Relaxed structures from a DFT study of cyclo[C(CH2CH3)(SiCl)CHCHCHCH] adsorbed on Si-terminated IrSi(011) (axes b < a < c)

They can include metastable forms and reference structures, such as a clean host or a free molecule. Learned potentials proposed many of the starting structures, and made any amorphous part.

A slab (C7ClH9Ir48Si49), relaxed in rev-vdW-DF2 with the first 48 atoms held:
114
Lattice="13.176 0 0 -5.5698 11.9409 0 0 0 25" pbc="T T F"
Si 6.923 2.416 6
Si -0.296 2.818 6
Si 2.237 5.401 6
Si 8.194 5.803 6
Si -2.449 8.386 6
Si 3.507 8.788 6
Si 6.04 11.371 6
Si -1.179 11.774 6
Ir 0.398 0.6 6.788
Ir 4.62 2.107 6.788
Ir 8.888 3.585 6.788
Ir -0.066 5.092 6.788
Ir 4.201 6.571 6.788
Ir 8.423 8.078 6.788
Ir -0.485 9.556 6.788
Ir 3.737 11.063 6.788
Ir 6.696 0.194 7.05
Ir 10.963 1.672 7.05
Ir 2.009 3.179 7.05
Ir 6.277 4.657 7.05
Ir -2.677 6.164 7.05
Ir 1.59 7.643 7.05
Ir 5.812 9.15 7.05
Ir -3.096 10.628 7.05
Si 2.703 0.961 7.837
Si 8.66 1.364 7.837
Si 11.193 3.947 7.837
Si 3.973 4.349 7.837
Si 6.506 6.932 7.837
Si -0.713 7.334 7.837
Si 1.82 9.917 7.837
Si 7.777 10.319 7.837
Si 12.434 0.724 8.916
Si 5.215 1.126 8.916
Si 7.747 3.709 8.916
Si 0.528 4.111 8.916
Si 3.061 6.694 8.916
Si 9.018 7.096 8.916
Si -1.625 9.68 8.916
Si 4.331 10.082 8.916
Ir 10.131 0.415 9.704
Ir 1.222 1.894 9.704
Ir 5.444 3.401 9.704
Ir 9.712 4.879 9.704
Ir 0.758 6.386 9.704
Ir 5.025 7.864 9.704
Ir -3.929 9.371 9.704
Ir 0.339 10.849 9.704
Ir 7.525 1.511 9.916
Ir -1.379 2.979 9.902
Ir 2.839 4.491 9.899
Ir 7.118 5.966 9.909
Ir -1.854 7.473 9.916
Ir 2.425 8.942 9.915
Ir 6.656 10.461 9.932
Ir -2.264 11.93 9.916
Si 3.521 2.27 10.723
Si 9.473 2.701 10.711
Si -1.198 5.263 10.742
Si 4.821 5.639 10.734
Si 0.132 8.616 10.745
Si 2.629 11.227 10.716
Si 7.315 8.234 10.755
Si -4.568 11.603 10.76
Si 0.132 2.1 11.822
Si 6.121 2.469 11.869
Si 8.629 5.043 11.929
Si 1.453 5.491 11.873
Si 3.906 8.079 11.879
Si -3.257 8.433 11.896
Si -0.812 11.059 11.877
Si 5.255 11.389 11.864
Ir 6.826 0.223 12.523
Ir 10.997 1.791 12.46
Ir 2.178 3.263 12.536
Ir 6.283 4.817 12.557
Ir -2.534 6.202 12.627
Ir 1.586 7.807 12.614
Ir 5.969 9.221 12.605
Ir -3.156 10.811 12.569
Ir -0.477 4.281 12.744
Ir 3.303 10.261 12.74
Ir 4.195 1.321 12.789
Ir 8.326 2.781 12.798
Ir 3.678 5.848 12.8
Ir 8.001 7.273 12.811
Ir -1.033 8.833 12.787
Ir 7.462 11.865 13.127
Si 1.894 1.067 13.416
Si 4.417 3.612 13.409
Si -0.295 6.576 13.407
Si 5.664 6.999 13.416
Si 0.956 9.998 13.417
Si 9.1 0.564 13.539
Si 8.188 9.565 13.473
Si 10.418 3.95 13.592
Si 11.874 1.471 14.623
C 8.007 2.022 15.228
C 8.479 3.324 15.154
H 7.842 4.208 15.221
H 6.953 1.745 15.267
C 9.137 1.04 15.397
C 9.974 3.389 15.397
Cl 0.121 2.798 15.556
C 10.371 1.897 15.789
H 8.925 0.21 16.084
H 10.27 4.103 16.181
H 12.163 0.212 17.208
C 10.668 1.794 17.293
H 4.942 11.553 17.467
H 11.397 2.574 17.564
C 11.207 0.429 17.714
H 9.74 2.025 17.848
H 11.392 0.393 18.797

A slab (C7ClH9Ir48Si49), relaxed in rev-vdW-DF2 with the first 48 atoms held:
114
Lattice="13.176 0 0 -5.5698 11.9409 0 0 0 25" pbc="T T F"
Si 6.923 2.416 6
Si -0.296 2.818 6
Si 2.237 5.401 6
Si 8.194 5.803 6
Si -2.449 8.386 6
Si 3.507 8.788 6
Si 6.04 11.371 6
Si -1.179 11.774 6
Ir 0.398 0.6 6.788
Ir 4.62 2.107 6.788
Ir 8.888 3.585 6.788
Ir -0.066 5.092 6.788
Ir 4.201 6.571 6.788
Ir 8.423 8.078 6.788
Ir -0.485 9.556 6.788
Ir 3.737 11.063 6.788
Ir 6.696 0.194 7.05
Ir 10.963 1.672 7.05
Ir 2.009 3.179 7.05
Ir 6.277 4.657 7.05
Ir -2.677 6.164 7.05
Ir 1.59 7.643 7.05
Ir 5.812 9.15 7.05
Ir -3.096 10.628 7.05
Si 2.703 0.961 7.837
Si 8.66 1.364 7.837
Si 11.193 3.947 7.837
Si 3.973 4.349 7.837
Si 6.506 6.932 7.837
Si -0.713 7.334 7.837
Si 1.82 9.917 7.837
Si 7.777 10.319 7.837
Si 12.434 0.724 8.916
Si 5.215 1.126 8.916
Si 7.747 3.709 8.916
Si 0.528 4.111 8.916
Si 3.061 6.694 8.916
Si 9.018 7.096 8.916
Si -1.625 9.68 8.916
Si 4.331 10.082 8.916
Ir 10.131 0.415 9.704
Ir 1.222 1.894 9.704
Ir 5.444 3.401 9.704
Ir 9.712 4.879 9.704
Ir 0.758 6.386 9.704
Ir 5.025 7.864 9.704
Ir -3.929 9.371 9.704
Ir 0.339 10.849 9.704
Ir 7.519 1.51 9.901
Ir 2.836 4.488 9.911
Ir 7.107 5.948 9.908
Ir -1.847 7.478 9.909
Ir 6.641 10.453 9.908
Ir -2.278 11.918 9.916
Ir -1.379 2.972 9.952
Ir 2.429 8.972 9.964
Si 3.515 2.264 10.719
Si 9.508 2.64 10.734
Si -1.183 5.274 10.704
Si 4.824 5.61 10.725
Si 7.354 8.223 10.683
Si 2.631 11.265 10.685
Si 0.132 8.603 10.766
Si -4.607 11.612 10.82
Si 3.839 7.997 11.828
Si 5.206 11.458 11.849
Si 0.095 2.082 11.871
Si 6.139 2.443 11.877
Si 8.554 5.087 11.869
Si 1.415 5.458 11.881
Si -3.269 8.449 11.868
Si -0.807 11.039 11.872
Ir 6.853 0.195 12.53
Ir -2.578 6.241 12.545
Ir 5.881 9.217 12.495
Ir 2.144 3.228 12.565
Ir 6.277 4.775 12.588
Ir -3.121 10.777 12.603
Ir 11.002 1.78 12.669
Ir -0.546 4.281 12.731
Ir 1.557 7.755 12.656
Ir 4.201 1.295 12.766
Ir 8.37 2.793 12.776
Ir 3.671 5.802 12.769
Ir 7.929 7.288 12.783
Ir -1.042 8.815 12.809
Ir 3.236 10.146 12.804
Ir 7.464 11.813 13.123
Si 1.913 1.027 13.382
Si 4.407 3.568 13.405
Si 10.282 4.045 13.362
Si -0.323 6.545 13.407
Si 5.641 6.956 13.44
Si 8.198 9.534 13.419
Si 0.924 9.973 13.467
Si 9.037 0.552 13.594
Si 4.774 9.721 14.492
C 11.105 1.546 14.827
C 12.421 0.914 15.064
C 10.024 0.527 15.247
H 11.01 2.518 15.328
H 0.098 1.532 15.352
C 6.69 11.51 15.435
Cl 4.952 7.85 15.714
C 5.23 11.169 15.672
H 7.47 10.932 15.936
H 9.426 0.896 16.096
H 3.156 9.655 16.934
C 4.991 10.833 17.162
H 2.871 11.368 17.291
H 5.634 9.985 17.451
C 3.535 10.517 17.504
H 5.333 11.699 17.758
H 3.434 10.277 18.572

A slab (C7ClH9Ir48Si49), relaxed in rev-vdW-DF2 with the first 48 atoms held:
114
Lattice="13.176 0 0 -5.5698 11.9409 0 0 0 25" pbc="T T F"
Si 6.923 2.416 6
Si -0.296 2.818 6
Si 2.237 5.401 6
Si 8.194 5.803 6
Si -2.449 8.386 6
Si 3.507 8.788 6
Si 6.04 11.371 6
Si -1.179 11.774 6
Ir 0.398 0.6 6.788
Ir 4.62 2.107 6.788
Ir 8.888 3.585 6.788
Ir -0.066 5.092 6.788
Ir 4.201 6.571 6.788
Ir 8.423 8.078 6.788
Ir -0.485 9.556 6.788
Ir 3.737 11.063 6.788
Ir 6.696 0.194 7.05
Ir 10.963 1.672 7.05
Ir 2.009 3.179 7.05
Ir 6.277 4.657 7.05
Ir -2.677 6.164 7.05
Ir 1.59 7.643 7.05
Ir 5.812 9.15 7.05
Ir -3.096 10.628 7.05
Si 2.703 0.961 7.837
Si 8.66 1.364 7.837
Si 11.193 3.947 7.837
Si 3.973 4.349 7.837
Si 6.506 6.932 7.837
Si -0.713 7.334 7.837
Si 1.82 9.917 7.837
Si 7.777 10.319 7.837
Si 12.434 0.724 8.916
Si 5.215 1.126 8.916
Si 7.747 3.709 8.916
Si 0.528 4.111 8.916
Si 3.061 6.694 8.916
Si 9.018 7.096 8.916
Si -1.625 9.68 8.916
Si 4.331 10.082 8.916
Ir 10.131 0.415 9.704
Ir 1.222 1.894 9.704
Ir 5.444 3.401 9.704
Ir 9.712 4.879 9.704
Ir 0.758 6.386 9.704
Ir 5.025 7.864 9.704
Ir -3.929 9.371 9.704
Ir 0.339 10.849 9.704
Ir 7.525 1.506 9.899
Ir -1.371 2.981 9.909
Ir 2.833 4.487 9.916
Ir 7.112 5.957 9.915
Ir -1.833 7.476 9.932
Ir 2.423 8.945 9.916
Ir 6.642 10.467 9.916
Ir -2.262 11.935 9.901
Si 3.489 2.278 10.742
Si 9.507 2.654 10.734
Si 4.819 5.631 10.745
Si 7.315 8.242 10.717
Si 2.638 11.226 10.724
Si -4.585 11.656 10.711
Si -1.174 5.249 10.755
Si 0.118 8.618 10.76
Si -0.75 11.057 11.822
Si 0.139 2.058 11.929
Si 6.14 2.506 11.873
Si 8.593 5.095 11.879
Si 1.43 5.449 11.896
Si 3.876 8.075 11.878
Si -3.235 8.403 11.864
Si 5.238 11.425 11.869
Ir 6.865 0.278 12.537
Ir 5.943 9.179 12.525
Ir -3.061 10.747 12.46
Ir 10.97 1.833 12.556
Ir 2.153 3.217 12.628
Ir 6.273 4.822 12.614
Ir -2.52 6.236 12.605
Ir 1.531 7.826 12.569
Ir 4.21 1.296 12.744
Ir 7.99 7.277 12.741
Ir 8.365 2.863 12.8
Ir -0.488 4.288 12.811
Ir 3.653 5.848 12.787
Ir 3.313 10.277 12.79
Ir 7.443 11.737 12.798
Ir -1.027 8.88 13.126
Si 9.104 0.627 13.41
Si 4.392 3.591 13.407
Si 10.35 4.014 13.416
Si 5.642 7.013 13.417
Si 1.011 10.023 13.416
Si -0.3 6.58 13.473
Si 8.218 9.521 13.539
Si 1.929 0.964 13.591
Si -2.184 10.426 14.622
C -0.009 0.342 15.154
H 12.53 1.226 15.219
C 7.124 10.98 15.227
H 6.07 10.703 15.267
C 1.486 0.405 15.396
C 8.254 9.998 15.396
Cl -0.758 11.747 15.559
C -3.688 10.854 15.788
H 8.041 9.167 16.083
H 1.782 1.119 16.18
H -1.896 9.168 17.208
C -3.39 10.752 17.293
H -3.547 8.57 17.473
H -2.662 11.532 17.563
C -2.851 9.387 17.716
H -4.319 10.983 17.847
H -2.664 9.354 18.799

A slab (C7ClH9Ir48Si49), relaxed in rev-vdW-DF2 with the first 48 atoms held:
114
Lattice="13.176 0 0 -5.5698 11.9409 0 0 0 25" pbc="T T F"
Si 6.923 2.416 6
Si -0.296 2.818 6
Si 2.237 5.401 6
Si 8.194 5.803 6
Si -2.449 8.386 6
Si 3.507 8.788 6
Si 6.04 11.371 6
Si -1.179 11.774 6
Ir 0.398 0.6 6.788
Ir 4.62 2.107 6.788
Ir 8.888 3.585 6.788
Ir -0.066 5.092 6.788
Ir 4.201 6.571 6.788
Ir 8.423 8.078 6.788
Ir -0.485 9.556 6.788
Ir 3.737 11.063 6.788
Ir 6.696 0.194 7.05
Ir 10.963 1.672 7.05
Ir 2.009 3.179 7.05
Ir 6.277 4.657 7.05
Ir -2.677 6.164 7.05
Ir 1.59 7.643 7.05
Ir 5.812 9.15 7.05
Ir -3.096 10.628 7.05
Si 2.703 0.961 7.837
Si 8.66 1.364 7.837
Si 11.193 3.947 7.837
Si 3.973 4.349 7.837
Si 6.506 6.932 7.837
Si -0.713 7.334 7.837
Si 1.82 9.917 7.837
Si 7.777 10.319 7.837
Si 12.434 0.724 8.916
Si 5.215 1.126 8.916
Si 7.747 3.709 8.916
Si 0.528 4.111 8.916
Si 3.061 6.694 8.916
Si 9.018 7.096 8.916
Si -1.625 9.68 8.916
Si 4.331 10.082 8.916
Ir 10.131 0.415 9.704
Ir 1.222 1.894 9.704
Ir 5.444 3.401 9.704
Ir 9.712 4.879 9.704
Ir 0.758 6.386 9.704
Ir 5.025 7.864 9.704
Ir -3.929 9.371 9.704
Ir 0.339 10.849 9.704
Ir -1.368 2.975 9.902
Ir 2.828 4.477 9.908
Ir 7.108 5.959 9.908
Ir 2.429 8.95 9.909
Ir 6.636 10.437 9.916
Ir -2.26 11.931 9.912
Ir 7.546 1.516 9.964
Ir -1.852 7.469 9.952
Si 3.487 2.265 10.726
Si 9.538 2.668 10.685
Si -1.185 5.255 10.734
Si 4.785 5.663 10.684
Si 0.152 8.621 10.704
Si -4.563 11.605 10.719
Si 7.343 8.197 10.82
Si 2.613 11.219 10.766
Si 6.067 2.382 11.828
Si 8.626 5.084 11.849
Si 0.06 2.119 11.877
Si 1.436 5.425 11.869
Si 3.911 8.072 11.868
Si -3.282 8.43 11.87
Si -0.779 11.053 11.881
Si 5.217 11.399 11.872
Ir 10.897 1.816 12.53
Ir 6.309 4.749 12.495
Ir 1.617 7.766 12.545
Ir 2.116 3.23 12.588
Ir 5.958 9.191 12.603
Ir -3.109 10.771 12.565
Ir 6.812 0.212 12.656
Ir -2.596 6.246 12.668
Ir -1.017 8.778 12.731
Ir 4.149 1.302 12.769
Ir 8.269 2.745 12.805
Ir -0.565 4.288 12.777
Ir 3.695 5.789 12.783
Ir 3.301 10.246 12.81
Ir 7.446 11.819 12.766
Ir 7.992 7.281 13.122
Si 1.813 1.024 13.405
Si 4.361 3.576 13.441
Si -0.238 6.551 13.362
Si 5.617 6.983 13.418
Si 8.17 9.632 13.382
Si 0.94 9.937 13.407
Si 9.089 0.576 13.467
Si 10.297 3.947 13.595
Si 7.233 3.96 14.493
C -2.851 6.241 14.827
C 9.197 7.168 15.062
C 9.856 4.832 15.248
H -1.93 6.566 15.328
H -3.779 8.203 15.349
C 8.044 6.456 15.43
Cl 5.462 3.33 15.714
C 8.351 4.989 15.671
H 7.192 6.92 15.932
H 10.443 4.446 16.098
H 7.857 2.475 16.945
C 8.145 4.638 17.163
H 9.529 2.946 17.309
H 7.104 4.862 17.447
C 8.476 3.187 17.515
H 8.783 5.318 17.756
H 8.295 3 18.582
